Relaxed structures from a DFT study of amorphous Al3Ni; melt-quenched

They can include metastable forms, forms that only their symmetry keeps from distorting, and reference structures, such as a clean host or a free molecule. Many lattices were held, and may come from another functional. Learned potentials proposed many of the starting structures, and made any amorphous part.

A cell of the glass (105 Al and 35 Ni atoms), relaxed in PBEsol with its volume free:
140
Lattice="12.707 0 0 0 12.707 0 0 0 12.707" pbc="T T T"
Ni 8.108 10.441 0.029
Al 2.487 10.604 0.142
Al 6.698 12.564 0.226
Al 12.056 1.27 0.528
Ni 1.778 2.188 0.534
Al 8.224 2.374 0.498
Ni 4.718 4.724 0.499
Al 10.282 9.506 0.525
Ni 8.254 6.808 1.018
Al 2.427 4.463 1.216
Al 1.31 6.871 1.178
Al 11.89 11.499 1.312
Al 4.578 11.578 1.447
Al 10.689 6.969 1.556
Al 10.734 3.414 1.668
Al 0.844 9.331 1.734
Al 6.189 3.455 1.797
Al 7.326 8.989 1.827
Al 1.68 12.698 1.832
Al 3.801 2.094 1.881
Ni 12.545 5.135 1.935
Al 6.023 6.308 1.871
Ni 3.587 6.489 2.217
Al 4.583 8.784 2.158
Al 8.971 11.211 2.171
Al 9.902 0.925 2.314
Al 8.574 4.79 2.287
Al 6.203 0.837 2.604
Al 0.725 2.822 2.647
Ni 2.81 10.523 2.734
Ni 8.054 2.441 2.818
Ni 12.289 0.587 2.973
Al 11.105 9.481 3.1
Al 4.391 4.605 3.314
Al 8.052 7.061 3.512
Al 12.615 7.282 3.496
Al 1.625 5.326 3.629
Al 2.469 8.103 3.664
Al 10.981 5.037 3.781
Al 0.533 11.066 3.81
Al 6.827 11.257 3.792
Al 3.791 12.674 3.752
Ni 6.796 4.907 3.889
Ni 10.323 7.431 4.061
Ni 6.599 8.973 4.18
Al 10.683 11.991 4.383
Al 11.369 2.107 4.501
Al 5.156 6.892 4.511
Al 8.276 0.728 4.622
Al 3.325 2.684 4.617
Al 6.165 2.736 4.638
Al 4.398 10.041 4.557
Al 1.207 0.822 4.822
Al 8.772 3.451 4.801
Al 9.068 9.52 4.801
Ni 1.019 3.271 5.038
Ni 2.417 11.337 5.242
Ni 1.256 7.042 5.511
Al 5.757 0.225 5.677
Ni 4.847 4.595 5.718
Ni 10.724 3.849 5.898
Al 9.536 5.958 5.914
Ni 3.435 0.738 6.014
Al 12.575 5.202 5.995
Al 7.504 7.733 6.029
Al 11.632 7.905 5.978
Al 1.232 9.4 6.036
Al 2.561 5.025 6.085
Ni 5.266 8.592 6.282
Al 6.804 10.424 6.434
Al 7.09 4.515 6.507
Ni 7.366 1.933 6.638
Al 11.677 10.583 6.562
Al 3.152 7.629 6.746
Al 9.223 11.819 6.758
Al 12.422 2.604 6.924
Al 9.714 1.897 6.993
Al 2.242 2.486 7.034
Al 3.683 10.312 7.121
Al 5.049 2.534 7.206
Al 1.619 12.245 7.324
Al 5.475 6.48 7.406
Al 9.505 9.104 7.618
Al 11.698 0.183 7.722
Ni 7.995 6.318 7.838
Al 0.654 6.684 7.948
Al 6.924 0.019 8.093
Al 4.265 12.681 8.076
Ni 11.667 4.606 8.157
Ni 11.923 8.759 8.242
Al 9.273 4.281 8.382
Al 10.596 6.76 8.425
Al 3.693 4.568 8.464
Ni 4.466 8.545 8.615
Al 7.007 8.523 8.584
Ni 8.037 10.725 8.639
Ni 0.803 1.406 8.731
Ni 10.596 11.061 8.72
Al 1.36 9.743 8.827
Al 7.381 2.45 9.076
Al 1.035 3.958 9.145
Al 11.375 2.427 9.311
Al 5.42 10.65 9.274
Al 6.447 4.94 9.448
Al 9.367 0.303 9.5
Al 3.023 1.807 9.462
Al 2.936 7.023 9.511
Ni 4.965 3.032 9.696
Al 8.56 6.333 10.128
Al 2.198 11.942 10.113
Al 0.123 7.751 10.335
Al 5.43 0.758 10.443
Al 11.249 4.961 10.428
Al 11.895 12.337 10.418
Al 5.538 7.521 10.538
Al 9.672 10.056 10.628
Al 3.452 9.41 10.715
Al 7.357 11.495 10.747
Ni 4.377 5.404 10.752
Ni 8.311 3.941 10.862
Al 0.867 1.775 11.047
Ni 7.809 1.237 11.183
Al 1.701 5.68 11.291
Al 10.161 2.353 11.506
Al 10.447 7.541 11.47
Al 3.307 3.372 11.601
Ni 4.562 11.484 11.55
Al 6.082 3.112 11.756
Al 7.846 8.252 11.81
Al 12.666 10.089 11.788
Ni 1.664 8.357 12.045
Al 6.813 5.603 12.147
Al 3.207 0.582 12.245
Ni 0.836 12.359 12.197
Ni 12.192 6.161 12.276
Al 9.482 12.46 12.431
Al 0.029 3.852 12.549
Al 9.597 5.098 12.539
Al 5.706 9.644 12.465
Al 3.795 7.083 12.581

A cell of the glass (105 Al and 35 Ni atoms), relaxed in PBEsol with its volume free:
140
Lattice="12.7119 0 0 0 12.7119 0 0 0 12.7119" pbc="T T T"
Ni 8.113 10.444 0.028
Al 2.495 10.609 0.14
Al 6.71 12.576 0.232
Al 12.064 1.275 0.525
Ni 1.779 2.19 0.534
Al 8.24 2.394 0.493
Ni 4.723 4.718 0.506
Al 10.298 9.518 0.508
Ni 8.25 6.806 1.03
Al 2.427 4.468 1.211
Al 1.307 6.877 1.179
Al 11.895 11.509 1.309
Al 4.589 11.576 1.446
Al 10.685 6.985 1.555
Al 10.734 3.415 1.673
Al 0.847 9.338 1.733
Al 6.187 3.446 1.804
Al 7.331 8.991 1.829
Al 1.682 12.703 1.833
Al 3.8 2.098 1.888
Ni 12.536 5.146 1.935
Al 6.021 6.306 1.881
Ni 3.587 6.485 2.221
Al 4.59 8.785 2.166
Al 8.983 11.212 2.165
Al 9.906 0.923 2.312
Al 8.568 4.788 2.289
Al 6.205 0.828 2.614
Al 0.716 2.829 2.643
Ni 2.815 10.526 2.736
Ni 8.057 2.438 2.822
Ni 12.293 0.589 2.973
Al 11.106 9.486 3.091
Al 4.39 4.605 3.32
Al 8.056 7.059 3.519
Al 12.615 7.287 3.497
Al 1.62 5.326 3.625
Al 2.467 8.104 3.659
Al 10.974 5.047 3.78
Al 0.534 11.072 3.809
Al 6.847 11.255 3.801
Al 3.796 12.678 3.751
Ni 6.795 4.906 3.902
Ni 10.327 7.442 4.069
Ni 6.595 8.973 4.182
Al 10.686 11.993 4.384
Al 11.367 2.108 4.502
Al 5.155 6.89 4.519
Al 8.284 0.73 4.627
Al 3.329 2.681 4.621
Al 6.17 2.732 4.645
Al 4.4 10.047 4.566
Al 1.213 0.824 4.814
Al 8.771 3.456 4.797
Al 9.07 9.525 4.803
Ni 1.018 3.271 5.034
Ni 2.422 11.342 5.244
Ni 1.258 7.043 5.511
Al 5.763 0.219 5.681
Ni 4.849 4.589 5.73
Ni 10.726 3.854 5.899
Al 9.534 5.961 5.916
Ni 3.441 0.738 6.015
Al 12.578 5.205 5.992
Al 7.506 7.738 6.035
Al 11.641 7.909 5.985
Al 1.24 9.403 6.025
Al 2.56 5.023 6.082
Ni 5.266 8.592 6.285
Al 6.8 10.427 6.443
Al 7.092 4.502 6.523
Ni 7.366 1.926 6.647
Al 11.683 10.577 6.565
Al 3.148 7.621 6.756
Al 9.225 11.821 6.762
Al 12.424 2.61 6.923
Al 9.71 1.904 6.997
Al 2.238 2.481 7.029
Al 3.665 10.298 7.14
Al 5.048 2.521 7.214
Al 1.621 12.26 7.324
Al 5.483 6.476 7.405
Al 9.5 9.107 7.618
Al 11.697 0.189 7.696
Ni 7.997 6.317 7.842
Al 0.643 6.698 7.946
Al 6.928 0.019 8.106
Al 4.268 12.669 8.077
Ni 11.67 4.614 8.157
Ni 11.893 8.755 8.264
Al 9.277 4.286 8.393
Al 10.584 6.758 8.431
Al 3.704 4.565 8.458
Ni 4.482 8.53 8.623
Al 7.012 8.517 8.596
Ni 8.039 10.726 8.645
Ni 0.793 1.407 8.735
Ni 10.612 11.068 8.72
Al 1.272 9.814 8.828
Al 7.388 2.452 9.083
Al 1.04 3.966 9.132
Al 11.377 2.431 9.306
Al 5.424 10.644 9.277
Al 9.385 0.299 9.512
Al 3.026 1.809 9.452
Al 6.443 4.941 9.462
Al 2.934 7.019 9.506
Ni 4.968 3.031 9.702
Al 8.553 6.337 10.139
Al 2.231 11.951 10.119
Al 0.144 7.757 10.338
Al 5.431 0.757 10.448
Al 11.26 4.963 10.432
Al 11.951 12.354 10.376
Al 5.537 7.517 10.552
Al 9.666 10.06 10.621
Al 3.434 9.41 10.696
Ni 4.368 5.401 10.762
Al 7.355 11.503 10.753
Ni 8.32 3.943 10.874
Al 0.88 1.793 11.05
Ni 7.822 1.24 11.193
Al 1.706 5.673 11.296
Al 10.459 7.553 11.446
Al 10.175 2.361 11.513
Ni 4.562 11.483 11.549
Al 3.318 3.36 11.608
Al 6.092 3.109 11.761
Al 7.852 8.247 11.83
Al 12.676 10.107 11.788
Ni 1.663 8.368 12.058
Al 6.818 5.599 12.162
Ni 0.846 12.376 12.199
Al 3.216 0.582 12.259
Ni 12.198 6.174 12.276
Al 9.498 12.465 12.429
Al 9.607 5.113 12.547
Al 5.705 9.644 12.466
Al 0.022 3.86 12.559
Al 3.791 7.086 12.59

A cell of the glass (105 Al and 35 Ni atoms), relaxed in PBEsol with its volume free:
140
Lattice="12.7032 0 0 0 12.7032 0 0 0 12.7032" pbc="T T T"
Ni 11.943 6.957 0.043
Al 2.826 0.38 0.06
Al 5.216 4.309 0.108
Al 7.263 6.558 0.065
Al 4.326 10.774 0.385
Al 8.707 11.668 0.388
Ni 6.607 2.428 0.511
Al 1.522 6.841 0.801
Ni 6.781 10.421 0.811
Al 0.186 0.273 0.889
Ni 4.078 6.355 0.987
Ni 3.165 8.684 1.123
Al 1.526 10.36 1.091
Al 11.194 2.327 1.193
Al 5.576 8.417 1.208
Al 8.54 8.853 1.19
Al 11.275 9.018 1.179
Al 6.116 0.037 1.268
Al 7.95 4.328 1.324
Al 2.642 4.259 1.351
Al 4.39 2.075 1.498
Al 9.663 6.398 1.591
Al 8.464 1.765 1.819
Al 1.832 1.828 2.083
Al 0.064 4.268 2.127
Al 10.447 0.069 2.22
Ni 12.175 11.12 2.224
Ni 10.205 4.147 2.257
Ni 3.702 12.561 2.266
Al 5.986 5.861 2.359
Al 12.049 6.938 2.582
Ni 8.036 12.287 2.707
Al 6.087 3.269 3.124
Al 2.064 8.017 3.135
Ni 10.01 8.226 3.079
Al 3.905 10.07 3.086
Al 6.81 10.13 3.218
Al 9.71 10.536 3.205
Al 1.488 12.097 3.308
Al 3.425 5.658 3.382
Ni 4.707 7.679 3.384
Ni 2.145 3.576 3.612
Al 7.778 7.394 3.592
Ni 0.977 5.785 3.725
Al 10.58 2.238 3.877
Al 12.103 9.379 3.882
Al 5.599 12.633 3.937
Al 8.385 4.749 3.959
Al 3.281 1.41 4.349
Al 7.813 1.658 4.431
Al 11.276 4.991 4.378
Al 0.54 2.012 4.54
Al 11.766 12.29 4.539
Ni 3.418 11.692 4.728
Ni 8.44 9.23 4.947
Al 1.703 9.955 5.023
Al 5.758 5.944 5.069
Al 8.158 11.719 5.051
Ni 5.481 2.066 5.165
Al 3.898 3.906 5.307
Al 5.94 8.605 5.297
Al 10.452 7.686 5.382
Al 0.711 7.253 5.457
Ni 9.271 3.264 5.642
Al 3.504 7.433 5.581
Ni 1.245 0.031 5.739
Al 1.226 4.437 5.715
Ni 5.974 10.902 5.686
Al 10.374 10.425 6.041
Al 6.896 3.671 6.259
Ni 12.31 9.083 6.309
Al 11.509 2.936 6.409
Al 7.956 7.207 6.436
Al 9.424 0.873 6.509
Al 3.894 10.063 6.468
Al 6.398 0.454 6.601
Al 9.923 5.364 6.788
Al 3.346 12.672 6.957
Ni 2.076 8.665 7.114
Al 7.818 9.851 7.11
Al 11.941 0.374 7.195
Al 1.55 2.019 7.332
Al 0.904 10.842 7.327
Al 4.455 2.453 7.354
Al 4.747 5.444 7.594
Ni 2.699 4.084 7.731
Al 1.879 6.331 7.735
Al 11.892 7.133 7.801
Al 8.955 3.02 7.984
Al 12.562 4.545 8.126
Al 5.706 11.011 8.14
Al 7.593 5.394 8.426
Al 9.536 11.362 8.42
Al 4.016 8.007 8.453
Al 11.528 9.662 8.495
Ni 1.068 0.001 8.774
Al 6.606 8.06 8.788
Al 7.672 0.381 8.942
Ni 10.098 0.998 8.968
Al 9.228 8.061 8.963
Al 4.96 0.586 9.116
Al 2.923 10.911 9.088
Al 6.555 2.828 9.159
Al 12.32 1.957 9.385
Al 1.456 8.518 9.47
Ni 7.59 10.285 9.489
Al 10.32 5.676 9.635
Ni 3.282 5.96 9.588
Al 11.632 12.009 9.838
Al 4.212 3.633 9.883
Al 1.679 3.908 9.965
Ni 11.494 7.942 10.078
Al 2.554 1.24 10.179
Al 9.999 3.122 10.328
Ni 12.117 4.119 10.43
Al 5.542 6 10.404
Ni 7.838 6.595 10.434
Al 4.949 9.75 10.413
Al 0.443 6.273 10.625
Ni 8.996 12.112 10.733
Al 9.931 9.862 10.816
Ni 4.079 12.012 10.963
Al 1.198 11.74 11.128
Al 7.607 4.257 11.281
Al 6.564 11.638 11.335
Al 7.856 1.434 11.428
Ni 2.561 9.84 11.379
Al 7.328 8.894 11.465
Al 5.076 1.557 11.575
Al 3.662 7.757 11.565
Al 10.546 0.973 11.744
Al 0.242 8.962 11.733
Al 3.026 5.286 11.778
Al 9.745 7.367 11.764
Al 0.544 2.423 12.01
Ni 2.997 2.849 12.036
Ni 0.788 4.733 12.473
Al 10.997 4.7 12.525
Al 11.37 11.222 12.507
Ni 9.261 2.954 12.575

A cell of the glass (105 Al and 35 Ni atoms), relaxed in PBEsol with its volume free:
140
Lattice="12.7265 0 0 0 12.7265 0 0 0 12.7265" pbc="T T T"
Al 5.69 10.54 0.117
Ni 2.811 1.17 0.263
Al 7.586 8.176 0.266
Al 10.652 4.128 0.372
Al 6.215 2.399 0.624
Al 0.578 7.897 0.625
Ni 5.277 0.129 0.739
Al 0.69 4.843 0.794
Ni 11.409 6.319 0.945
Al 12.686 10.488 0.898
Al 10.058 12.411 0.935
Al 8.806 5.871 1.204
Al 2.766 6.473 1.296
Al 3.581 9.145 1.295
Al 1.072 0.034 1.413
Al 8.905 2.011 1.421
Al 8.139 10.362 1.538
Al 5.477 6.876 1.613
Al 10.186 8.215 1.605
Al 11.526 1.84 1.934
Al 4.385 4.39 1.978
Ni 6.022 9.177 2.05
Al 1.719 2.519 2.102
Ni 10.584 10.442 2.214
Al 4.136 1.45 2.26
Al 7.356 3.979 2.376
Al 4.596 11.391 2.531
Al 6.783 0.563 2.676
Ni 1.907 4.722 2.944
Ni 2.065 8.235 2.923
Al 2.061 10.686 2.944
Al 0.393 6.59 2.994
Al 7.724 7.837 3.127
Al 10.6 6.017 3.269
Al 12.409 3.918 3.409
Ni 0.308 1.072 3.48
Ni 5.622 2.882 3.478
Al 9.06 11.914 3.515
Ni 8.35 5.623 3.642
Al 12.67 9.337 3.615
Al 11.721 11.957 3.62
Al 9.655 3.455 3.754
Al 3.383 6.261 3.88
Al 4.442 8.768 3.87
Al 6.666 10.335 3.977
Al 2.484 0.45 4.179
Al 3.462 3.415 4.231
Al 6.007 5.66 4.199
Al 10.011 9.204 4.196
Al 5.027 0.76 4.756
Ni 1.343 2.782 4.769
Al 7.465 2.05 4.924
Ni 7.224 12.399 4.962
Al 11.527 1.89 5.104
Ni 0.895 11.442 5.073
Al 3.301 10.771 5.348
Al 11.881 7.202 5.353
Al 2.298 8.085 5.45
Al 9.058 6.983 5.491
Al 1.265 5.067 5.613
Ni 4.664 7.135 5.637
Al 8.029 4.556 5.758
Al 11.139 4.52 5.881
Al 8.443 10.481 5.888
Al 9.365 0.353 5.973
Al 5.426 3.474 5.961
Al 6.642 8.385 6.046
Ni 9.481 2.723 6.191
Al 0.947 0.896 6.347
Al 0.188 9.445 6.376
Ni 3.536 0.22 6.534
Al 11.668 11.76 6.468
Al 5.601 11.215 6.606
Al 2.865 2.728 6.846
Ni 0.283 3.177 6.902
Al 6.067 5.947 7.141
Ni 0.827 7.057 7.123
Al 10.221 8.921 7.089
Al 5.901 1.094 7.204
Al 3.301 6.203 7.294
Ni 10.637 6.46 7.287
Al 4.233 8.934 7.345
Al 1.803 11.4 7.493
Ni 7.699 12.102 7.467
Al 11.169 1.876 7.766
Al 9.606 4.322 8.086
Ni 4.64 4.235 8.156
Al 6.973 3.643 8.304
Al 12.449 5.055 8.271
Al 8.488 6.908 8.315
Al 7.536 9.8 8.284
Al 8.543 1.476 8.418
Ni 11.772 10.17 8.448
Ni 2.04 0.791 8.519
Ni 2.117 4.471 8.458
Al 9.904 11.806 8.455
Al 1.54 9.113 8.639
Al 4.147 12.533 8.887
Al 11.898 7.742 8.951
Al 12.555 12.488 9.149
Al 0.653 2.545 9.23
Al 1.658 6.671 9.406
Al 5.916 7.94 9.354
Ni 6.156 1.707 9.478
Al 3.554 2.564 9.486
Ni 6.552 5.66 9.524
Ni 10.638 5.789 9.75
Ni 3.551 8.22 9.676
Al 6.772 12.14 9.662
Al 9.85 9.358 9.849
Ni 10.518 1.089 9.927
Al 4.098 5.722 10.033
Ni 2.368 11 10.009
Al 4.694 10.28 10.293
Al 11.057 3.424 10.466
Al 8.613 4.948 10.623
Ni 7.997 7.552 10.603
Al 12.604 10.221 10.731
Al 1.943 0.524 10.857
Al 5.965 3.659 10.917
Al 1.684 4.398 10.852
Al 7.459 9.933 11.005
Al 9.371 12.063 11.035
Al 8.428 2.01 11.082
Al 4.864 1.017 11.371
Al 12.401 6.136 11.367
Al 2.186 9.127 11.535
Ni 2.124 6.625 11.718
Al 10.108 7.299 11.721
Al 12.017 12.67 11.778
Al 4.489 7.785 11.874
Al 6.696 5.921 12.062
Al 0.497 2.383 12.251
Al 3.567 3.27 12.324
Ni 10.728 1.857 12.417
Al 10.337 10.027 12.418
Ni 4.405 5.466 12.508
Al 3.2 11.553 12.566
Ni 8.076 3.818 12.707
Al 7.439 12.598 12.677
